Relaxed structures from a DFT study of these cases:
- RuO4 adsorbed on a full inhibitor layer of thiophene (bound by thiophene → C4H3S* + ½ H2; 3.9 per nm²) on bare TiN(100)
- RuO4 adsorbed on a full inhibitor layer of thiophene (bound by thiophene → C4H3S* + ½ H2; 3.9 per nm²), less one molecule per cell, on bare TiN(100)
- the reaction RuO4 → RuO3* + O* at a full inhibitor layer of thiophene (bound by thiophene → C4H3S* + ½ H2; 3.9 per nm²), less one molecule per cell, on bare TiN(100)

They can include metastable forms and reference structures, such as a clean host or a free molecule. Learned potentials proposed many of the starting structures, and made any amorphous part.

A slab (C24H18N80O4RuS6Ti80), relaxed in r2SCAN+rVV10 with the first 80 atoms held:
213
Lattice="13.3585 0 0 0 13.3585 0 0 0 25" pbc="T T F"
N 0 0 6
N 6.679 0 6
Ti 4.676 0.668 6
Ti 11.355 0.668 6
N 2.672 1.336 6
N 9.351 1.336 6
Ti 0.668 2.004 6
Ti 7.347 2.004 6
N 5.343 2.672 6
N 12.023 2.672 6
Ti 3.34 3.34 6
Ti 10.019 3.34 6
N 1.336 4.008 6
N 8.015 4.008 6
Ti 6.011 4.676 6
Ti 12.691 4.676 6
N 4.008 5.343 6
N 10.687 5.343 6
Ti 2.004 6.011 6
Ti 8.683 6.011 6
N 0 6.679 6
N 6.679 6.679 6
Ti 4.676 7.347 6
Ti 11.355 7.347 6
N 2.672 8.015 6
N 9.351 8.015 6
Ti 0.668 8.683 6
Ti 7.347 8.683 6
N 5.343 9.351 6
N 12.023 9.351 6
Ti 3.34 10.019 6
Ti 10.019 10.019 6
N 1.336 10.687 6
N 8.015 10.687 6
Ti 6.011 11.355 6
Ti 12.691 11.355 6
N 4.008 12.023 6
N 10.687 12.023 6
Ti 2.004 12.691 6
Ti 8.683 12.691 6
Ti 0 0 8.112
Ti 6.679 0 8.112
N 4.676 0.668 8.112
N 11.355 0.668 8.112
Ti 2.672 1.336 8.112
Ti 9.351 1.336 8.112
N 0.668 2.004 8.112
N 7.347 2.004 8.112
Ti 5.343 2.672 8.112
Ti 12.023 2.672 8.112
N 3.34 3.34 8.112
N 10.019 3.34 8.112
Ti 1.336 4.008 8.112
Ti 8.015 4.008 8.112
N 6.011 4.676 8.112
N 12.691 4.676 8.112
Ti 4.008 5.343 8.112
Ti 10.687 5.343 8.112
N 2.004 6.011 8.112
N 8.683 6.011 8.112
Ti 0 6.679 8.112
Ti 6.679 6.679 8.112
N 4.676 7.347 8.112
N 11.355 7.347 8.112
Ti 2.672 8.015 8.112
Ti 9.351 8.015 8.112
N 0.668 8.683 8.112
N 7.347 8.683 8.112
Ti 5.343 9.351 8.112
Ti 12.023 9.351 8.112
N 3.34 10.019 8.112
N 10.019 10.019 8.112
Ti 1.336 10.687 8.112
Ti 8.015 10.687 8.112
N 6.011 11.355 8.112
N 12.691 11.355 8.112
Ti 4.008 12.023 8.112
Ti 10.687 12.023 8.112
N 2.004 12.691 8.112
N 8.683 12.691 8.112
Ti 4.671 0.676 10.199
Ti 11.371 0.692 10.246
N 2.657 1.341 10.244
N 9.347 1.332 10.243
Ti 0.637 2.004 10.244
Ti 7.337 2.01 10.225
N 5.345 2.673 10.244
Ti 3.358 3.316 10.229
Ti 10.022 3.325 10.227
N 1.34 4.006 10.242
N 8.017 4.016 10.25
Ti 6.017 4.685 10.215
Ti 12.658 4.684 10.199
N 4.008 5.35 10.244
Ti 1.996 6.022 10.207
N 0.001 6.688 10.243
Ti 4.716 7.371 10.222
N 2.672 8.02 10.247
N 9.355 8.009 10.239
Ti 0.618 8.701 10.213
Ti 7.344 8.657 10.242
N 5.354 9.348 10.247
N 12.02 9.352 10.248
Ti 3.361 10.005 10.231
Ti 10.045 9.967 10.241
N 1.335 10.693 10.248
Ti 6.001 11.322 10.228
N 3.997 12.021 10.244
Ti 1.976 12.715 10.236
Ti 8.7 12.71 10.227
N 6.676 13.349 10.242
N 13.352 0.002 10.254
N 12.019 2.678 10.272
N 10.689 5.341 10.283
Ti 8.719 6.034 10.283
N 6.694 6.669 10.266
Ti 11.352 7.339 10.299
N 8.024 10.68 10.259
Ti 12.671 11.369 10.253
N 10.681 12.022 10.269
N 4.653 0.624 12.212
N 9.91 3.291 12.237
N 12.763 4.732 12.159
Ti 4.001 5.341 12.237
Ti 2.692 8.015 12.24
Ti 7.992 10.691 12.249
Ti 4.015 12.007 12.249
Ti 6.65 0.017 12.257
N 11.374 0.685 12.31
Ti 2.69 1.332 12.296
N 7.336 2 12.339
Ti 1.357 4.025 12.266
Ti 7.997 3.982 12.3
N 5.982 4.644 12.282
N 2.04 6.022 12.276
N 8.716 5.977 12.291
N 11.378 7.326 12.339
N 0.693 8.693 12.291
N 10.006 10.038 12.331
Ti 1.339 10.713 12.254
N 6.01 11.372 12.33
Ti 10.682 12.018 12.313
N 2.02 12.695 12.318
N 8.652 12.678 12.293
Ti 9.31 1.316 12.449
N 0.659 2.033 12.388
Ti 5.34 2.704 12.405
N 3.337 3.359 12.356
Ti 0.061 6.692 12.366
N 4.676 7.339 12.367
N 7.343 8.678 12.366
N 3.323 10.023 12.368
N 12.684 11.353 12.355
Ti 13.352 0.055 12.484
Ti 6.652 6.69 12.464
Ti 5.317 9.362 12.489
Ti 11.984 2.742 12.615
Ti 10.831 5.205 12.7
Ti 9.315 7.991 12.735
Ti 12.043 9.364 12.674
O 11.534 3.732 13.998
O 9.551 7.877 14.396
O 12.083 8.993 14.36
C 9.564 0.889 14.544
C 5.143 1.96 14.457
C 6.857 6.11 14.522
Ru 11.55 6.998 14.468
C 5.337 9.553 14.603
C 0.185 13.215 14.595
C 0.152 6.441 14.714
S 8.02 4.847 14.816
C 5.956 0.937 14.925
H 7.042 0.988 14.858
S 3.507 1.519 14.855
S 0.819 4.807 14.937
S 9.759 12.54 14.882
C 1.176 7.331 15.032
H 0.981 8.398 15.042
S 0.435 11.616 15.204
H 3.291 9.79 15.294
C 2.388 5.381 15.351
C 2.418 6.751 15.385
S 6.861 9.617 15.403
H 0.212 1.807 15.537
C 5.274 13.174 15.487
C 3.913 13.313 15.477
C 0.344 0.736 15.649
H 3.187 4.69 15.587
C 6.001 6.111 15.599
C 4.345 9.755 15.552
C 10.017 1.566 15.654
H 10.066 2.649 15.688
H 5.216 6.85 15.693
H 3.286 7.333 15.667
O 11.091 6.09 15.84
H 5.772 12.297 15.884
H 3.161 12.666 15.905
C 7.281 4.28 16.264
C 10.474 12.772 16.428
C 6.241 5.103 16.581
C 10.503 0.746 16.715
H 7.701 3.463 16.828
C 0.788 12.127 16.805
C 0.67 0.131 16.892
C 4.819 9.939 16.876
C 6.189 9.914 16.95
H 10.778 11.935 17.037
H 5.672 5.005 17.498
H 1 11.419 17.592
H 10.875 1.138 17.654
H 4.18 10.085 17.738
H 0.802 0.68 17.816
H 6.815 10.02 17.823

A slab (C24H18N80O4RuS6Ti80, net moment 0.8 μB), relaxed in r2SCAN+rVV10 with the first 80 atoms held:
213
Lattice="13.3585 0 0 0 13.3585 0 0 0 25" pbc="T T F"
N 0 0 6
N 6.679 0 6
Ti 4.676 0.668 6
Ti 11.355 0.668 6
N 2.672 1.336 6
N 9.351 1.336 6
Ti 0.668 2.004 6
Ti 7.347 2.004 6
N 5.343 2.672 6
N 12.023 2.672 6
Ti 3.34 3.34 6
Ti 10.019 3.34 6
N 1.336 4.008 6
N 8.015 4.008 6
Ti 6.011 4.676 6
Ti 12.691 4.676 6
N 4.008 5.343 6
N 10.687 5.343 6
Ti 2.004 6.011 6
Ti 8.683 6.011 6
N 0 6.679 6
N 6.679 6.679 6
Ti 4.676 7.347 6
Ti 11.355 7.347 6
N 2.672 8.015 6
N 9.351 8.015 6
Ti 0.668 8.683 6
Ti 7.347 8.683 6
N 5.343 9.351 6
N 12.023 9.351 6
Ti 3.34 10.019 6
Ti 10.019 10.019 6
N 1.336 10.687 6
N 8.015 10.687 6
Ti 6.011 11.355 6
Ti 12.691 11.355 6
N 4.008 12.023 6
N 10.687 12.023 6
Ti 2.004 12.691 6
Ti 8.683 12.691 6
Ti 0 0 8.112
Ti 6.679 0 8.112
N 4.676 0.668 8.112
N 11.355 0.668 8.112
Ti 2.672 1.336 8.112
Ti 9.351 1.336 8.112
N 0.668 2.004 8.112
N 7.347 2.004 8.112
Ti 5.343 2.672 8.112
Ti 12.023 2.672 8.112
N 3.34 3.34 8.112
N 10.019 3.34 8.112
Ti 1.336 4.008 8.112
Ti 8.015 4.008 8.112
N 6.011 4.676 8.112
N 12.691 4.676 8.112
Ti 4.008 5.343 8.112
Ti 10.687 5.343 8.112
N 2.004 6.011 8.112
N 8.683 6.011 8.112
Ti 0 6.679 8.112
Ti 6.679 6.679 8.112
N 4.676 7.347 8.112
N 11.355 7.347 8.112
Ti 2.672 8.015 8.112
Ti 9.351 8.015 8.112
N 0.668 8.683 8.112
N 7.347 8.683 8.112
Ti 5.343 9.351 8.112
Ti 12.023 9.351 8.112
N 3.34 10.019 8.112
N 10.019 10.019 8.112
Ti 1.336 10.687 8.112
Ti 8.015 10.687 8.112
N 6.011 11.355 8.112
N 12.691 11.355 8.112
Ti 4.008 12.023 8.112
Ti 10.687 12.023 8.112
N 2.004 12.691 8.112
N 8.683 12.691 8.112
Ti 4.671 0.676 10.199
Ti 11.37 0.693 10.246
N 2.657 1.341 10.244
N 9.346 1.333 10.243
Ti 0.637 2.003 10.244
Ti 7.337 2.011 10.225
N 5.345 2.673 10.244
Ti 3.357 3.316 10.229
Ti 10.021 3.326 10.227
N 1.34 4.006 10.241
Ti 6.015 4.685 10.216
Ti 12.656 4.682 10.199
N 4.009 5.35 10.241
Ti 2.003 6.02 10.201
N 0.002 6.688 10.248
Ti 4.715 7.372 10.223
N 2.672 8.021 10.245
N 9.353 8.009 10.242
Ti 0.62 8.704 10.215
Ti 7.345 8.656 10.241
N 5.355 9.348 10.247
N 12.02 9.353 10.248
Ti 3.361 10.006 10.229
Ti 10.045 9.969 10.24
N 1.335 10.694 10.247
Ti 6.001 11.322 10.227
N 3.997 12.022 10.244
Ti 1.975 12.715 10.237
Ti 8.699 12.71 10.228
N 6.676 13.349 10.242
N 13.351 0.001 10.255
N 12.018 2.679 10.273
N 8.016 4.016 10.25
N 10.688 5.341 10.282
Ti 8.718 6.032 10.282
N 6.694 6.669 10.265
Ti 11.344 7.342 10.27
N 8.024 10.68 10.258
Ti 12.671 11.368 10.254
N 10.681 12.022 10.269
N 4.653 0.625 12.214
N 9.909 3.294 12.236
N 12.763 4.735 12.163
Ti 4 5.342 12.234
Ti 2.693 8.018 12.238
Ti 7.992 10.691 12.248
Ti 4.015 12.006 12.248
Ti 6.649 0.017 12.256
N 11.373 0.685 12.312
Ti 2.69 1.333 12.298
N 7.335 2 12.34
Ti 1.354 4.024 12.262
Ti 7.996 3.983 12.3
N 5.981 4.645 12.282
N 2.034 6.027 12.28
N 8.717 5.978 12.292
Ti 0.069 6.69 12.34
N 11.383 7.325 12.335
N 0.691 8.694 12.294
N 10.006 10.036 12.33
Ti 1.336 10.712 12.254
N 6.01 11.372 12.331
Ti 10.684 12.016 12.312
N 2.02 12.695 12.319
N 8.652 12.679 12.294
Ti 9.308 1.316 12.448
N 0.658 2.034 12.39
Ti 5.338 2.705 12.409
N 3.336 3.36 12.357
N 4.676 7.34 12.367
N 7.345 8.678 12.368
N 3.324 10.024 12.365
N 12.683 11.351 12.355
Ti 13.352 0.056 12.482
Ti 6.651 6.691 12.462
Ti 5.319 9.362 12.488
Ti 11.982 2.743 12.614
Ti 10.827 5.208 12.695
Ti 9.317 7.99 12.726
Ti 12.042 9.353 12.667
O 11.53 3.735 13.996
O 9.549 7.88 14.4
O 12.067 8.966 14.358
C 9.563 0.892 14.544
C 5.141 1.967 14.461
C 6.846 6.11 14.522
Ru 11.494 6.999 14.498
C 5.323 9.556 14.604
C 0.182 13.207 14.595
C 0.14 6.464 14.72
S 8.01 4.849 14.821
C 5.95 0.943 14.934
H 7.037 0.991 14.87
S 3.502 1.53 14.856
S 9.763 12.545 14.883
S 0.799 4.838 14.954
C 1.155 7.357 15.046
H 0.961 8.424 15.048
S 0.424 11.603 15.195
H 3.27 9.822 15.264
C 2.362 5.409 15.388
C 2.395 6.778 15.412
S 6.836 9.603 15.426
H 0.216 1.793 15.548
C 4.32 9.772 15.537
C 5.265 13.184 15.499
C 3.904 13.326 15.487
H 3.156 4.716 15.635
C 5.984 6.11 15.593
C 0.345 0.721 15.655
C 10.012 1.572 15.654
H 10.056 2.655 15.688
H 5.195 6.845 15.682
H 3.26 7.361 15.701
O 11.063 6.018 15.821
H 5.76 12.307 15.901
H 3.15 12.681 15.915
C 7.268 4.285 16.268
C 10.477 12.78 16.429
C 6.223 5.105 16.579
C 10.5 0.754 16.716
H 7.689 3.47 16.837
C 0.782 12.103 16.799
C 0.669 0.107 16.894
C 4.775 9.954 16.868
C 6.144 9.909 16.962
H 10.786 11.945 17.039
H 5.65 5.006 17.493
H 0.991 11.39 17.582
H 10.87 1.148 17.655
H 4.126 10.117 17.719
H 0.805 0.649 17.821
H 6.757 10.007 17.845
